Relaxed surfaces of GdBaB4C4 (P4/mbm)

Miller indices refer to the conventional cell with roughly a = 5.4 Å, c = 8.0 Å. A slab's termination, or an adsorbate's site, needn't be the most stable one. Unless it was free, the lattice is the bulk crystal's, which may come from another functional.

A (001) slab (16 B, 4 Ba, 16 C and 4 Gd atoms, net moment 0.8 μB), relaxed in r2SCAN:
40
Lattice="5.3778 0 0 0 5.3778 0 0 0 32.1748" pbc="T T F"
Ba 2.689 2.689 8.141
B 1.935 0.737 10.216
C 3.543 0.867 10.238
C 0.867 1.834 10.238
B 4.64 1.935 10.216
B 0.737 3.442 10.216
C 4.51 3.543 10.238
C 1.834 4.51 10.238
B 3.442 4.64 10.216
Gd 0 0 11.963
Gd 2.689 2.689 12.017
B 1.942 0.745 13.791
C 3.551 0.862 13.786
C 0.862 1.827 13.786
B 4.633 1.942 13.791
B 0.745 3.436 13.791
C 4.516 3.551 13.786
C 1.827 4.516 13.786
B 3.436 4.633 13.791
Ba 0 0 16.084
Ba 2.689 2.689 16.091
B 1.944 0.747 18.383
C 3.551 0.862 18.389
C 0.862 1.827 18.389
B 4.631 1.944 18.383
B 0.747 3.434 18.383
C 4.516 3.551 18.389
C 1.827 4.516 18.389
B 3.434 4.631 18.383
Gd 0 0 20.158
Gd 2.689 2.689 20.212
C 3.556 0.854 21.937
C 0.854 1.822 21.937
C 4.523 3.556 21.937
C 1.822 4.523 21.937
B 1.951 0.753 21.959
B 4.624 1.951 21.959
B 0.753 3.426 21.959
B 3.426 4.624 21.959
Ba 0 0 24.034

A (101) slab (48 B, 12 Ba, 48 C and 12 Gd atoms), relaxed in r2SCAN:
120
Lattice="5.3778 0 0 0 19.5913 0 0 0 28.3169" pbc="T T F"
C 1.893 0.976 8.178
B 3.289 0.96 8.205
C 1.893 10.771 8.178
B 3.289 10.756 8.205
Ba 0.103 3.439 8.338
Ba 0.103 13.234 8.338
B 4.797 6.25 8.406
C 0.823 6.353 8.379
B 4.797 16.046 8.406
C 0.823 16.149 8.379
Gd 2.579 8.32 8.67
Gd 2.58 18.116 8.67
C 4.529 0.504 8.81
C 4.529 10.3 8.81
B 0.701 0.435 8.901
B 0.701 10.23 8.901
C 3.545 5.868 9.048
C 3.545 15.663 9.048
B 1.972 5.731 9.149
B 1.972 15.526 9.149
B 4.621 9.401 10.164
B 4.621 19.197 10.164
C 0.833 9.31 10.26
C 0.833 19.106 10.26
B 3.448 4.908 10.392
B 3.448 14.704 10.392
C 1.859 4.832 10.485
C 1.859 14.628 10.485
Gd 0.016 6.824 10.844
Gd 0.016 16.619 10.844
Ba 2.694 1.934 10.853
Ba 2.694 11.73 10.853
C 3.528 8.78 11.033
C 3.528 18.576 11.033
B 1.92 8.736 11.174
B 1.92 18.532 11.174
C 4.543 4.321 11.274
C 4.543 14.116 11.274
B 0.764 4.245 11.381
B 0.764 14.041 11.381
B 3.429 7.914 12.4
B 3.429 17.709 12.4
C 1.824 7.842 12.506
C 1.824 17.637 12.506
B 4.64 3.461 12.652
B 4.64 13.257 12.652
C 0.864 3.409 12.765
C 0.864 13.205 12.765
Ba 0.003 0.476 13.033
Gd 2.683 5.357 13.036
Ba 0.003 10.272 13.033
Gd 2.683 15.153 13.036
C 4.513 7.327 13.304
C 4.513 17.123 13.304
B 0.745 7.266 13.421
B 0.745 17.062 13.421
C 3.555 2.896 13.572
C 3.555 12.691 13.572
B 1.941 2.813 13.67
B 1.941 12.609 13.67
B 4.63 6.445 14.647
B 4.63 16.24 14.647
C 0.866 6.362 14.745
C 0.866 16.158 14.745
B 3.434 1.992 14.896
B 3.434 11.787 14.896
C 1.824 1.931 15.013
C 1.824 11.726 15.013
Gd 5.372 3.9 15.281
Ba 2.692 8.782 15.284
Gd 5.372 13.696 15.281
Ba 2.692 18.577 15.284
C 3.553 5.849 15.552
C 3.553 15.644 15.552
B 1.951 5.797 15.665
B 1.951 15.592 15.665
C 4.513 1.416 15.811
C 4.513 11.212 15.811
B 0.74 1.344 15.917
B 0.74 11.14 15.917
B 3.453 5.013 16.936
B 3.453 14.808 16.936
C 1.854 4.937 17.043
C 1.854 14.733 17.043
B 4.609 0.521 17.143
B 4.609 10.317 17.143
C 0.839 0.477 17.284
C 0.839 10.273 17.283
Gd 2.705 2.434 17.473
Ba 0.005 7.324 17.464
Gd 2.705 12.23 17.473
Ba 0.005 17.119 17.464
C 4.548 4.426 17.832
C 4.548 14.221 17.832
B 0.759 4.35 17.925
B 0.759 14.145 17.925
C 3.522 9.743 18.057
C 3.522 19.539 18.057
B 1.932 9.652 18.153
B 1.932 19.448 18.153
B 4.661 3.527 19.168
B 4.661 13.323 19.168
C 0.856 3.39 19.269
C 0.856 13.186 19.268
B 3.39 8.823 19.416
B 3.39 18.619 19.416
C 1.84 8.753 19.507
C 1.84 18.549 19.507
Gd 5.268 0.938 19.647
Gd 5.268 10.733 19.647
C 3.512 2.904 19.938
B 2.108 3.007 19.911
C 3.512 12.7 19.938
B 2.108 12.803 19.911
Ba 2.792 5.819 19.979
Ba 2.792 15.615 19.979
B 0.6 8.298 20.111
C 4.582 8.282 20.138
B 0.6 18.093 20.111
C 4.582 18.078 20.139

A (212) slab (80 B, 20 Ba, 80 C and 20 Gd atoms), relaxed in r2SCAN with the first 72 atoms held:
200
Lattice="12.0252 0 0 4.8101 18.9916 0 0 0 26.1683" pbc="T T F"
C 3.563 4.142 11.208
C 13.614 8.259 11.184
C 5.968 13.638 11.208
C 16.019 17.754 11.184
C 10.778 8.431 11.478
C 13.183 17.927 11.478
B 5.012 4.376 11.631
B 7.417 13.872 11.631
B 2.072 4.443 11.744
B 4.477 13.939 11.744
B 12.227 8.687 11.888
B 14.632 18.183 11.888
Ba 8.418 1.953 12.047
Gd 3.608 6.7 12.047
B 9.287 8.753 12.001
Ba 10.823 11.448 12.047
Gd 6.013 16.196 12.047
B 11.692 18.249 12.001
B 9.954 4.648 12.093
B 12.359 14.144 12.093
B 7.013 4.714 12.206
B 9.418 14.21 12.206
B 5.144 8.958 12.35
B 7.549 18.454 12.35
B 14.228 9.025 12.463
B 16.633 18.52 12.463
C 8.462 4.97 12.617
C 10.868 14.465 12.617
C 5.627 5.142 12.911
C 3.652 9.259 12.886
C 8.032 14.638 12.911
C 6.057 18.754 12.886
C 1.588 5.188 12.988
C 3.993 14.684 12.988
Ba 12.025 2.562 13.084
Gd 7.215 7.31 13.084
Ba 14.43 12.057 13.084
Gd 9.62 16.805 13.084
C 12.842 9.431 13.18
C 15.247 18.927 13.18
C 10.778 5.361 13.282
C 8.804 9.477 13.258
C 13.183 14.856 13.282
C 11.209 18.973 13.258
C 3.563 0.154 13.552
C 5.968 9.65 13.552
B 12.227 5.595 13.705
B 14.632 15.09 13.705
B 9.287 5.661 13.818
B 11.692 15.157 13.818
B 5.012 0.409 13.962
B 7.417 9.905 13.962
B 2.072 0.476 14.075
Ba 3.608 3.171 14.121
Gd 10.823 7.919 14.121
B 4.477 9.971 14.075
Ba 6.013 12.667 14.121
Gd 13.228 17.415 14.121
B 5.144 5.866 14.167
B 7.549 15.362 14.167
B 2.203 5.932 14.28
B 4.608 15.428 14.28
B 9.954 0.681 14.424
B 12.359 10.176 14.424
B 7.013 0.747 14.537
B 9.418 10.243 14.537
C 3.652 6.188 14.69
C 6.057 15.684 14.69
C 8.462 0.981 14.96
C 12.842 6.361 14.984
C 10.868 10.477 14.96
C 15.247 15.856 14.984
Ba 10.623 18.295 7.889
B 9.792 12.079 8.208
Gd 3.541 13.649 8.164
B 6.923 12.035 8.281
B 4.6 2.327 8.383
C 8.368 12.134 8.356
C 6.048 2.423 8.454
B 2.583 6.765 8.509
B 7.423 1.825 8.554
B 11.753 6.792 8.558
C 13.193 6.895 8.615
B 5.016 15.803 8.606
B 14.139 16.202 8.612
Ba 9.712 0.124 8.712
C 5.616 12.266 8.749
Ba 11.96 9.673 8.8
C 15.576 16.227 8.761
C 3.371 2.739 8.891
C 13.694 12.098 8.948
Gd 7.209 14.524 9.007
C 12.79 16.475 9.029
Gd 4.904 4.848 9.059
C 10.505 7.021 9.116
C 10.859 12.468 9.097
C 8.388 2.866 9.188
C 8.839 16.367 9.226
C 6.395 6.691 9.379
C 3.627 7.211 9.403
C 11.128 2.177 9.549
B 12.33 12.646 9.531
C 5.976 16.698 9.451
B 6.937 3.238 9.626
Ba 1.316 0.761 9.712
B 9.827 3 9.692
B 9.279 12.743 9.683
Ba 3.682 10.183 9.781
B 7.475 16.938 9.831
Gd 8.437 5.495 9.91
B 5.094 7.391 9.863
B 2.067 7.575 9.924
B 4.52 17.05 9.932
B 2.679 3.443 10.022
Gd 10.823 15.045 9.953
B 5.141 12.918 10.071
B 11.833 3.354 10.249
B 14.218 12.894 10.22
B 9.911 7.766 10.299
B 12.338 17.273 10.276
B 7.011 7.698 10.427
B 9.402 17.253 10.427
C 1.256 3.706 10.593
C 3.644 13.223 10.588
C 10.434 3.997 10.821
C 8.454 7.99 10.849
C 10.858 17.536 10.823
C 6.399 3.917 10.925
Ba 7.26 10.724 10.895
C 8.799 13.446 10.918
C 12.837 13.403 10.867
Gd 12.009 5.997 11.032
Ba 4.846 1.327 11.076
C 5.627 8.214 11.122
Gd 14.397 15.593 11.093
C 8.031 17.714 11.124
C 8.806 6.401 15.044
Gd 2.419 8.533 15.068
Ba 9.599 13.277 15.082
C 11.21 15.899 15.051
Gd 4.829 18.098 15.146
C 8.035 10.708 15.227
C 1.58 1.151 15.324
C 5.618 1.159 15.272
Ba 7.173 3.905 15.258
C 5.976 6.636 15.316
C 4.008 10.721 15.294
C 8.381 16.063 15.35
C 10.773 1.427 15.584
C 13.194 10.883 15.581
B 7.432 6.91 15.741
B 9.827 16.37 15.739
B 12.221 1.809 15.931
B 4.517 6.893 15.866
B 6.899 16.295 15.892
B 14.653 11.184 15.955
B 9.339 1.659 16.143
B 11.703 11.212 16.101
B 14.783 16.537 16.237
Gd 8.384 18.572 16.2
B 12.318 7.05 16.26
B 9.371 7.241 16.299
Gd 6.02 9.08 16.285
Ba 13.175 13.909 16.344
B 11.732 16.659 16.35
B 5.093 1.861 16.502
B 2.134 2.085 16.488
Ba 10.701 4.384 16.534
B 7.519 11.408 16.496
B 4.556 11.512 16.622
C 0.9 2.976 16.697
C 10.858 7.431 16.724
C 8.048 7.908 16.793
C 13.204 16.868 16.79
C 10.382 17.269 16.938
C 3.567 2.136 17.035
C 3.948 7.694 17.029
C 6.042 11.776 16.99
Gd 7.138 0.179 17.1
Gd 9.611 9.692 17.166
C 3.146 11.929 17.248
C 6.422 17.027 17.164
C 8.633 2.317 17.304
Ba 2.535 5.027 17.352
C 13.241 7.882 17.434
C 11.257 11.911 17.409
B 2.659 7.949 17.537
B 11.797 8.366 17.529
Ba 4.683 14.297 17.526
C 15.693 17.216 17.525
B 5.108 17.24 17.62
B 14.273 17.341 17.646
C 8.466 12.159 17.654
B 7.044 12.741 17.656
B 9.903 12.243 17.759
C 5.996 2.453 17.883
B 7.436 2.618 17.911
B 4.578 2.521 17.991
Gd 13.293 10.493 18.022
Ba 8.645 15.268 18.266

A (201) slab (32 B, 8 Ba, 32 C and 8 Gd atoms), relaxed in r2SCAN:
80
Lattice="5.3778 0 0 0 17.2353 0 0 0 26.0376" pbc="T T F"
Ba 2.469 12.381 7.864
C 1.949 1.081 8.033
B 3.336 1.109 8.011
C 0.793 10.134 8.299
B 4.769 10.147 8.345
B 0.716 0.873 8.832
C 4.559 0.872 8.769
C 3.528 9.866 9.046
B 1.975 9.785 9.162
Gd 2.628 16.3 9.296
Gd 0.104 7.884 9.357
C 1.877 6.007 9.54
C 0.866 14.261 9.49
B 3.277 5.901 9.59
B 4.804 14.184 9.555
Ba 2.632 3.087 9.979
B 4.64 0.53 10.343
C 4.535 5.65 10.279
C 3.568 14.008 10.347
B 0.732 5.531 10.417
C 0.852 0.472 10.477
B 1.982 13.952 10.51
B 3.433 9.308 10.579
C 1.844 9.237 10.697
Ba 0.016 11.612 10.726
C 3.55 0.21 11.379
B 1.939 0.232 11.529
C 4.527 8.907 11.57
B 0.757 8.883 11.717
Gd 0.037 15.521 11.745
B 4.621 5.008 11.787
Gd 2.677 6.99 11.839
C 0.832 4.936 11.903
B 3.441 13.586 11.955
C 1.858 13.554 12.071
Ba 5.344 2.203 12.828
C 3.529 4.665 12.789
B 1.932 4.602 12.912
B 3.455 16.993 12.927
C 4.536 13.305 12.977
B 4.62 8.441 13.121
B 0.765 13.284 13.111
C 1.848 16.971 13.061
C 0.839 8.378 13.245
Ba 2.653 10.839 13.207
C 4.548 16.723 13.967
C 3.52 8.106 14.131
B 0.754 16.691 14.083
Gd 5.367 6.054 14.194
B 1.932 8.035 14.247
B 3.448 4.16 14.317
Gd 2.725 14.755 14.294
C 1.84 4.137 14.464
B 4.627 12.809 14.509
C 0.86 12.831 14.659
Ba 2.706 1.43 15.31
C 4.535 3.806 15.337
B 0.746 3.736 15.455
B 4.672 16.325 15.528
B 3.421 7.513 15.616
C 3.54 12.569 15.561
B 1.95 12.511 15.695
C 0.88 16.27 15.691
C 1.847 7.394 15.754
Ba 5.32 9.955 16.056
B 0.589 7.142 16.443
C 4.566 7.037 16.492
C 3.556 16.017 16.548
B 2.117 16.095 16.482
Gd 2.795 5.16 16.676
Gd 5.315 13.976 16.743
B 4.666 3.26 16.872
C 0.841 3.179 16.988
B 3.403 12.167 17.207
C 1.869 12.169 17.268
B 2.083 2.898 17.689
C 3.484 2.911 17.736
B 0.645 11.931 18.026
C 4.636 11.96 18.006
Ba 5.16 0.664 18.174

A (112) slab (64 B, 16 Ba, 64 C and 16 Gd atoms, net moment 1.2 μB), relaxed in r2SCAN:
160
Lattice="7.6054 0 0 0 22.3495 0 0 0 26.3087" pbc="T T F"
B 5.706 3.279 8.482
B 5.702 14.454 8.482
C 5.705 9.678 8.597
C 5.703 20.852 8.597
B 1.906 9.25 8.683
B 1.897 20.425 8.683
C 4.446 2.539 8.811
C 6.965 2.534 8.808
C 1.901 3.808 8.834
Ba 0.017 5.664 8.8
Ba 3.786 5.663 8.801
C 4.443 13.709 8.808
C 6.962 13.714 8.811
C 1.902 14.983 8.834
Ba 0.017 16.837 8.801
Ba 3.785 16.839 8.8
B 0.869 2.662 8.976
B 2.937 2.663 8.978
Gd 3.851 11.144 9.018
Gd 7.549 11.152 9.029
B 0.866 13.838 8.978
B 2.934 13.836 8.976
Gd 3.86 22.327 9.029
Gd 7.557 22.318 9.018
C 0.641 8.604 9.197
C 3.166 8.595 9.197
B 4.702 8.65 9.223
B 6.711 8.652 9.225
C 0.636 19.769 9.197
C 3.162 19.779 9.197
B 4.697 19.827 9.225
B 6.706 19.825 9.223
C 1.904 1.604 9.632
B 5.707 1.849 9.554
C 1.899 12.779 9.632
B 5.701 13.024 9.554
B 1.905 7.874 9.91
B 1.897 19.049 9.91
C 5.707 7.745 10.086
C 5.701 18.92 10.086
B 1.902 0.655 10.815
C 5.704 0.911 10.771
B 1.9 11.83 10.815
C 5.705 12.086 10.771
C 1.901 6.854 11.035
C 1.902 18.029 11.035
B 5.705 6.655 11.127
B 5.703 17.83 11.127
B 4.649 0.045 11.634
B 6.76 0.042 11.631
C 0.677 11.152 11.595
C 3.125 11.151 11.592
B 4.648 11.217 11.631
B 6.759 11.22 11.634
C 0.677 22.326 11.592
C 3.126 22.327 11.595
Ba 0.051 3.031 11.751
Ba 3.751 3.035 11.752
Gd 3.818 8.578 11.814
Gd 7.59 8.582 11.816
Ba 0.052 14.209 11.752
Ba 3.751 14.206 11.751
Gd 3.818 19.756 11.816
Gd 7.59 19.753 11.814
B 0.848 5.995 11.904
B 2.955 5.995 11.903
C 4.482 5.955 11.894
C 6.927 5.957 11.896
C 4.481 17.132 11.896
C 6.927 17.13 11.894
B 0.848 17.169 11.903
B 2.955 17.17 11.904
B 1.902 10.437 12.372
B 1.901 21.611 12.372
C 5.703 10.385 12.516
C 5.705 21.56 12.516
B 5.704 5.225 12.657
B 5.704 16.4 12.657
C 1.901 5.195 12.817
C 1.902 16.37 12.817
C 1.902 9.39 13.492
C 1.901 20.565 13.492
B 5.704 9.36 13.651
B 5.704 20.535 13.651
C 5.705 4.2 13.793
C 5.703 15.375 13.793
B 1.901 4.149 13.937
B 1.902 15.324 13.937
B 0.848 8.591 14.405
B 2.955 8.59 14.404
C 4.481 8.628 14.412
C 6.927 8.63 14.415
B 0.848 19.765 14.404
B 2.955 19.766 14.405
C 4.482 19.805 14.415
C 6.927 19.803 14.412
Gd 3.818 6.004 14.493
Gd 7.59 6.007 14.495
Gd 3.818 17.182 14.495
Gd 7.59 17.178 14.493
Ba 0.051 0.379 14.558
Ba 3.751 0.376 14.557
Ba 0.052 11.551 14.557
Ba 3.751 11.554 14.558
C 0.677 3.434 14.717
C 3.126 3.433 14.714
B 4.649 3.365 14.674
B 6.76 3.368 14.678
B 4.648 14.543 14.678
B 6.759 14.54 14.674
C 0.677 14.608 14.714
C 3.125 14.609 14.717
B 5.703 7.93 15.182
B 5.705 19.105 15.182
C 1.902 7.731 15.274
C 1.901 18.906 15.274
C 5.704 2.499 15.538
B 1.902 2.755 15.493
C 5.705 13.674 15.538
B 1.9 13.93 15.493
C 5.701 6.841 16.223
C 5.707 18.015 16.223
B 1.897 6.711 16.399
B 1.905 17.886 16.399
C 1.904 1.806 16.677
C 1.899 12.981 16.677
B 5.707 1.561 16.755
B 5.701 12.736 16.755
B 4.697 5.933 17.084
B 6.706 5.935 17.085
C 0.636 5.991 17.111
C 3.162 5.981 17.112
B 4.702 17.11 17.085
B 6.711 17.108 17.084
C 0.641 17.156 17.112
C 3.166 17.165 17.111
B 0.869 0.749 17.332
B 2.937 0.748 17.331
Gd 3.86 3.433 17.28
Gd 7.557 3.442 17.291
B 0.866 11.922 17.331
B 2.934 11.924 17.332
Gd 3.851 14.617 17.291
Gd 7.549 14.608 17.28
C 4.446 0.871 17.498
C 6.965 0.877 17.501
Ba 0.017 8.923 17.508
Ba 3.785 8.921 17.509
C 1.902 10.777 17.475
C 6.962 12.046 17.498
C 4.443 12.051 17.501
Ba 0.017 20.096 17.509
Ba 3.786 20.098 17.508
C 1.901 21.952 17.475
B 1.897 5.335 17.626
B 1.906 16.51 17.626
C 5.703 4.908 17.712
C 5.705 16.083 17.712
B 5.706 0.132 17.827
B 5.702 11.306 17.827

A (102) slab (64 B, 16 Ba, 64 C and 16 Gd atoms, net moment 2.1 μB), relaxed in r2SCAN:
160
Lattice="5.3778 0 0 0 27.0346 0 0 0 29.1511" pbc="T T F"
B 3.231 11.491 8.063
C 1.849 11.762 8.141
B 3.231 25.008 8.063
C 1.849 25.28 8.141
B 0.72 10.866 8.62
C 4.519 11.074 8.616
B 0.72 24.384 8.62
C 4.519 24.592 8.616
Ba 5.337 7.106 8.807
Ba 5.337 20.623 8.807
Gd 0.128 13.459 8.969
Gd 0.128 26.976 8.969
C 0.8 2.444 9.357
B 4.781 2.412 9.378
B 4.781 15.929 9.378
C 0.8 15.961 9.357
C 0.823 9.634 9.646
B 4.615 9.765 9.575
C 0.823 23.152 9.646
B 4.615 23.283 9.575
C 3.542 1.786 9.802
C 3.542 15.303 9.802
B 1.991 1.688 9.857
B 1.991 15.205 9.857
B 1.938 8.762 10.222
C 3.536 8.886 10.201
B 1.938 22.279 10.222
C 3.536 22.404 10.201
Ba 2.637 4.596 10.488
Ba 2.637 18.113 10.488
Gd 2.678 11.36 10.568
Gd 2.678 24.878 10.568
C 1.857 0.38 10.843
B 3.451 0.492 10.779
C 1.857 13.898 10.843
B 3.451 14.01 10.779
B 3.429 7.562 11.114
B 3.429 21.079 11.114
C 1.82 7.465 11.178
C 1.819 20.982 11.178
C 4.542 13.141 11.402
C 4.542 26.659 11.402
B 0.77 13.055 11.515
B 0.77 26.573 11.515
C 4.513 6.684 11.747
C 4.513 20.202 11.747
B 0.741 6.596 11.826
B 0.742 20.113 11.826
Gd 0.003 9.233 12.137
Gd 0.003 22.75 12.137
Ba 0.016 2.445 12.203
Ba 0.016 15.962 12.203
B 4.643 11.867 12.398
B 4.643 25.384 12.398
C 0.869 11.77 12.48
C 0.869 25.287 12.48
B 4.633 5.41 12.742
B 4.633 18.927 12.742
C 0.863 5.329 12.826
C 0.863 18.846 12.826
B 1.949 10.911 13.134
C 3.56 11.013 13.064
B 1.949 24.429 13.134
C 3.56 24.53 13.064
C 3.553 4.577 13.432
C 3.553 18.095 13.432
B 1.943 4.475 13.496
B 1.943 17.992 13.496
Gd 2.687 7.09 13.747
Gd 2.687 20.607 13.747
Ba 2.696 0.356 13.76
Ba 2.696 13.874 13.76
B 3.443 9.714 14.007
B 3.443 23.231 14.007
C 1.832 9.607 14.069
C 1.832 23.125 14.069
B 3.437 3.301 14.418
B 3.437 16.819 14.418
C 1.832 3.221 14.506
C 1.832 16.738 14.506
C 4.52 8.837 14.645
C 4.521 22.354 14.645
B 0.748 8.756 14.733
B 0.748 22.274 14.733
B 0.754 2.344 15.145
C 4.521 2.45 15.082
B 0.754 15.861 15.145
C 4.521 15.968 15.082
Gd 5.376 4.968 15.405
Ba 0.007 11.701 15.391
Gd 5.376 18.485 15.405
Ba 0.007 25.219 15.391
C 0.864 7.481 15.719
B 4.632 7.583 15.655
C 0.864 20.998 15.719
B 4.632 21.1 15.655
B 4.638 1.146 16.017
B 4.638 14.664 16.017
C 0.871 1.045 16.087
C 0.871 14.562 16.087
C 3.552 6.729 16.325
C 3.552 20.246 16.325
B 1.944 6.648 16.409
B 1.944 20.165 16.409
C 3.558 0.288 16.671
C 3.558 13.805 16.671
B 1.954 0.191 16.753
B 1.954 13.708 16.753
Ba 2.705 9.613 16.948
Ba 2.705 23.131 16.948
Gd 2.692 2.825 17.014
Gd 2.692 16.342 17.014
B 3.43 5.462 17.325
B 3.43 18.979 17.325
C 1.824 5.374 17.404
C 1.824 18.891 17.404
B 3.459 12.52 17.637
B 3.459 26.037 17.637
C 1.853 12.434 17.749
C 1.853 25.951 17.749
B 0.74 4.496 18.038
C 4.508 4.593 17.973
B 0.74 18.013 18.038
C 4.508 18.111 17.973
C 4.546 11.677 18.308
C 4.546 25.195 18.308
B 0.762 11.565 18.372
B 0.762 25.083 18.372
Gd 5.367 0.697 18.583
Gd 5.367 14.215 18.583
Ba 5.326 7.462 18.663
Ba 5.326 20.979 18.663
B 4.627 3.296 18.929
B 4.627 16.814 18.929
C 0.847 3.171 18.95
C 0.847 16.689 18.95
C 0.853 10.272 19.349
B 4.68 10.37 19.294
C 0.853 23.789 19.349
B 4.68 23.887 19.294
C 3.512 2.423 19.505
C 3.512 15.941 19.505
B 1.926 2.292 19.576
B 1.926 15.81 19.576
B 2.092 9.646 19.773
C 3.489 9.614 19.794
C 3.489 23.131 19.794
B 2.092 23.163 19.773
Gd 2.817 12.116 20.182
Gd 2.817 25.633 20.182
Ba 2.648 4.952 20.344
Ba 2.648 18.469 20.344
C 1.83 0.983 20.535
B 3.409 1.191 20.531
C 1.83 14.501 20.535
B 3.409 14.709 20.531
C 4.538 0.296 21.01
C 4.538 13.813 21.01
B 0.542 0.567 21.088
B 0.542 14.084 21.088

A (210) slab (80 B, 20 Ba, 80 C and 20 Gd atoms), relaxed in r2SCAN with the first 68 atoms held:
200
Lattice="12.0252 0 0 0 16.3748 0 0 0 27.623" pbc="T T F"
C 5.968 1.781 11.893
C 5.968 6.407 11.893
C 5.968 9.968 11.893
C 5.968 14.594 11.893
B 7.417 1.793 12.377
B 7.417 6.394 12.377
B 7.417 9.981 12.377
B 7.417 14.582 12.377
B 4.477 1.793 12.508
B 4.477 6.394 12.508
B 4.477 9.981 12.508
B 4.477 14.582 12.508
Gd 2.405 0 12.71
Ba 2.405 4.094 12.71
Gd 2.405 8.187 12.71
Ba 2.405 12.281 12.71
B 0.333 1.793 12.912
B 0.333 6.394 12.912
B 0.333 9.981 12.912
B 0.333 14.582 12.912
B 9.418 1.793 13.044
B 9.418 6.394 13.044
B 9.418 9.981 13.044
B 9.418 14.582 13.044
C 10.868 1.781 13.527
C 10.868 6.407 13.527
C 10.868 9.968 13.527
C 10.868 14.594 13.527
Gd 6.013 0 13.913
C 8.032 1.781 13.868
Ba 6.013 4.094 13.913
C 8.032 6.407 13.868
Gd 6.013 8.187 13.913
C 8.032 9.968 13.868
Ba 6.013 12.281 13.913
C 8.032 14.594 13.868
C 3.993 1.781 13.957
C 3.993 6.407 13.957
C 3.993 9.968 13.957
C 3.993 14.594 13.957
C 1.158 1.781 14.298
C 1.158 6.407 14.298
C 1.158 9.968 14.298
C 1.158 14.594 14.298
B 2.607 1.793 14.782
B 2.607 6.394 14.782
B 2.607 9.981 14.782
B 2.607 14.582 14.782
B 11.692 1.793 14.913
B 11.692 6.394 14.913
B 11.692 9.981 14.913
B 11.692 14.582 14.913
Gd 9.62 0 15.115
Ba 9.62 4.094 15.115
Gd 9.62 8.187 15.115
Ba 9.62 12.281 15.115
B 7.549 1.793 15.317
B 7.549 6.394 15.317
B 7.549 9.981 15.317
B 7.549 14.582 15.317
B 4.608 1.793 15.449
B 4.608 6.394 15.449
B 4.608 9.981 15.449
B 4.608 14.582 15.449
C 6.057 1.781 15.932
C 6.057 6.407 15.932
C 6.057 9.968 15.932
C 6.057 14.594 15.932
Ba 10.063 4.094 7.847
Ba 10.063 12.281 7.847
Gd 0.248 0 8.089
Gd 0.248 8.187 8.089
B 9.713 0.892 8.629
B 6.965 1.817 8.588
B 6.965 6.371 8.588
B 9.713 7.295 8.629
B 9.713 9.08 8.629
B 6.965 10.004 8.588
B 6.965 14.558 8.588
B 9.713 15.482 8.629
C 8.419 1.786 8.698
C 8.419 6.401 8.698
C 8.419 9.974 8.698
C 8.419 14.588 8.698
Ba 3.404 4.094 8.832
Ba 3.404 12.281 8.832
C 5.622 1.822 9.056
C 5.622 6.365 9.056
C 5.622 10.01 9.056
C 5.622 14.552 9.056
Gd 3.619 0 9.167
C 1.632 1.566 9.154
C 1.632 6.621 9.154
Gd 3.62 8.187 9.167
C 1.632 9.754 9.154
C 1.632 14.809 9.154
C 10.801 1.727 9.457
C 10.801 6.46 9.457
C 10.801 9.915 9.457
C 10.801 14.647 9.457
B 0.25 1.762 9.959
B 0.25 6.425 9.959
B 0.25 9.949 9.959
B 0.25 14.613 9.959
B 9.307 1.94 10.079
B 9.307 6.247 10.079
B 9.307 10.128 10.079
B 9.307 14.434 10.079
Gd 7.257 0 10.371
Ba 7.17 4.094 10.37
Gd 7.257 8.187 10.371
Ba 7.17 12.281 10.37
B 5.128 1.809 10.515
B 5.128 6.379 10.515
B 5.128 9.996 10.515
B 5.128 14.566 10.515
B 2.197 1.778 10.625
B 2.197 6.41 10.625
B 2.197 9.965 10.625
B 2.197 14.597 10.625
C 3.65 1.775 11.119
C 3.651 6.412 11.119
C 3.651 9.963 11.119
C 3.65 14.599 11.119
Gd 10.788 0 11.526
C 0.818 1.827 11.465
Ba 10.888 4.094 11.516
C 0.818 6.361 11.465
Gd 10.788 8.187 11.526
C 0.818 10.014 11.465
Ba 10.888 12.281 11.516
C 0.818 14.548 11.465
C 8.81 1.799 11.55
C 8.81 6.388 11.55
C 8.81 9.987 11.55
C 8.81 14.575 11.55
Gd 1.144 0 16.337
C 3.221 1.785 16.28
C 11.22 1.759 16.346
C 3.221 6.403 16.28
C 11.22 6.428 16.346
Gd 1.144 8.187 16.337
C 11.22 9.946 16.346
C 3.221 9.972 16.28
C 3.221 14.59 16.28
C 11.22 14.616 16.346
Ba 1.088 4.094 16.51
Ba 1.088 12.281 16.51
C 8.377 1.769 16.671
C 8.377 6.418 16.671
C 8.377 9.956 16.671
C 8.377 14.606 16.671
B 9.824 1.818 17.169
B 9.824 6.37 17.169
B 9.824 10.005 17.169
B 9.824 14.557 17.169
B 6.939 1.809 17.31
B 6.939 6.379 17.31
B 6.939 9.996 17.31
B 6.939 14.566 17.31
Gd 4.857 0 17.459
Ba 4.844 4.094 17.54
Gd 4.857 8.187 17.459
Ba 4.844 12.281 17.54
B 2.721 1.798 17.711
B 2.721 6.39 17.711
B 2.721 9.985 17.711
B 2.721 14.577 17.711
B 11.715 1.76 17.932
B 11.715 6.427 17.932
B 11.715 9.948 17.932
B 11.715 14.614 17.932
C 1.177 1.774 18.351
C 1.177 6.413 18.351
C 1.177 9.962 18.351
C 1.177 14.6 18.351
C 10.333 1.776 18.641
C 10.333 6.412 18.641
C 10.333 9.963 18.641
C 10.333 14.599 18.641
Gd 8.686 0 18.744
C 6.367 1.82 18.721
C 6.368 6.367 18.721
Gd 8.686 8.187 18.744
C 6.368 10.008 18.721
C 6.367 14.554 18.721
C 3.639 1.81 19.165
Ba 8.812 4.094 19.174
C 3.639 6.377 19.165
C 3.639 9.997 19.165
Ba 8.812 12.281 19.174
C 3.639 14.565 19.165
B 2.214 1.772 19.345
B 5.082 1.829 19.278
B 2.214 6.415 19.345
B 5.083 6.359 19.279
B 2.214 9.96 19.345
B 5.083 10.016 19.279
B 5.082 14.546 19.278
B 2.214 14.602 19.345
